Relaxed crystal structures

Ca3NdO4 (Pm-3m), relaxed in r2SCAN:
{"group": "Pm-3m", "cell": {"a": 4.867}, "sites": [["Nd", "1a", 0, 0, 0], ["Ca", "3c", 0, 0.5, 0.5], ["O", "1b", 0.5, 0.5, 0.5], ["O", "3d", 0.5, 0, 0]]}

Sr3NdO4 (Pm-3m), relaxed in r2SCAN:
{"group": "Pm-3m", "cell": {"a": 5.108}, "sites": [["Nd", "1a", 0, 0, 0], ["Sr", "3c", 0, 0.5, 0.5], ["O", "1b", 0.5, 0.5, 0.5], ["O", "3d", 0.5, 0, 0]]}

Ca3LaO4 (I4132), relaxed in r2SCAN:
{"group": "I4_132", "cell": {"a": 9.799}, "sites": [["La", "8a", 0.125, 0.125, 0.125], ["Ca", "24h", 0.125, 0.3789, 0.8711], ["O", "8b", 0.875, 0.875, 0.875], ["O", "24g", 0.125, 0.1319, 0.3819]]}

NaLa3O4 (Pm-3m), relaxed in r2SCAN:
{"group": "Pm-3m", "cell": {"a": 5.066}, "sites": [["Na", "1a", 0, 0, 0], ["La", "3c", 0, 0.5, 0.5], ["O", "1b", 0.5, 0.5, 0.5], ["O", "3d", 0.5, 0, 0]]}

NaLa3O4 (I4132), no spin, relaxed in r2SCAN:
{"group": "I4_132", "cell": {"a": 10.155}, "sites": [["Na", "8a", 0.125, 0.125, 0.125], ["La", "24h", 0.125, 0.3721, 0.8779], ["O", "8b", 0.875, 0.875, 0.875], ["O", "24g", 0.125, 0.1259, 0.3759]]}

Ca3YO4 (Pm-3m), relaxed in r2SCAN:
{"group": "Pm-3m", "cell": {"a": 4.781}, "sites": [["Y", "1a", 0, 0, 0], ["Ca", "3c", 0, 0.5, 0.5], ["O", "1b", 0.5, 0.5, 0.5], ["O", "3d", 0.5, 0, 0]]}

Ca3ErO4 (Pm-3m), relaxed in r2SCAN:
{"group": "Pm-3m", "cell": {"a": 4.754}, "sites": [["Er", "1a", 0, 0, 0], ["Ca", "3c", 0, 0.5, 0.5], ["O", "1b", 0.5, 0.5, 0.5], ["O", "3d", 0.5, 0, 0]]}

Ca3YO4 (I4/mmm), relaxed in r2SCAN:
{"group": "I4/mmm", "cell": {"a": 4.781, "c": 9.581}, "sites": [["Y", "2a", 0, 0, 0], ["Ca", "2b", 0, 0, 0.5], ["Ca", "4d", 0, 0.5, 0.25], ["O", "4c", 0, 0.5, 0], ["O", "4e", 0, 0, 0.2437]]}

Ca3YO4 (Cmmm), relaxed in r2SCAN:
{"group": "Cmmm", "cell": {"a": 9.568, "b": 6.788, "c": 3.381}, "sites": [["Y", "2a", 0, 0, 0], ["Ca", "2b", 0.5, 0, 0], ["Ca", "4f", 0.25, 0.25, 0.5], ["O", "4g", 0.2448, 0, 0], ["O", "4j", 0, 0.2442, 0.5]]}

Ca3YO4 (P-31m), relaxed in r2SCAN:
{"group": "P-31m", "cell": {"a": 5.91, "c": 8.363}, "sites": [["Y", "2c", "1/3", "2/3", 0], ["Ca", "6k", 0.3316, 0, 0.3298], ["O", "6k", 0.6255, 0, 0.1642], ["O", "2d", "1/3", "2/3", 0.5]]}

Ca3YO4 (R-3m), relaxed in r2SCAN:
{"group": "R-3m", "cell": {"a": 3.377, "c": 33.371}, "sites": [["Y", "3a", 0, 0, 0], ["Ca", "3b", 0, 0, 0.5], ["Ca", "6c", 0, 0, 0.2493], ["O", "6c", 0, 0, 0.1251], ["O", "6c", 0, 0, 0.3747]]}

Ca3YO4 (R-3m), relaxed in r2SCAN:
{"group": "R-3m", "cell": {"a": 3.389, "c": 66.449}, "sites": [["Y", "6c", 0, 0, 0.3133], ["Ca", "6c", 0, 0, 0.0628], ["Ca", "6c", 0, 0, 0.1875], ["Ca", "6c", 0, 0, 0.4376], ["O", "3a", 0, 0, 0], ["O", "3b", 0, 0, 0.5], ["O", "6c", 0, 0, 0.1249], ["O", "6c", 0, 0, 0.2501], ["O", "6c", 0, 0, 0.3749]]}
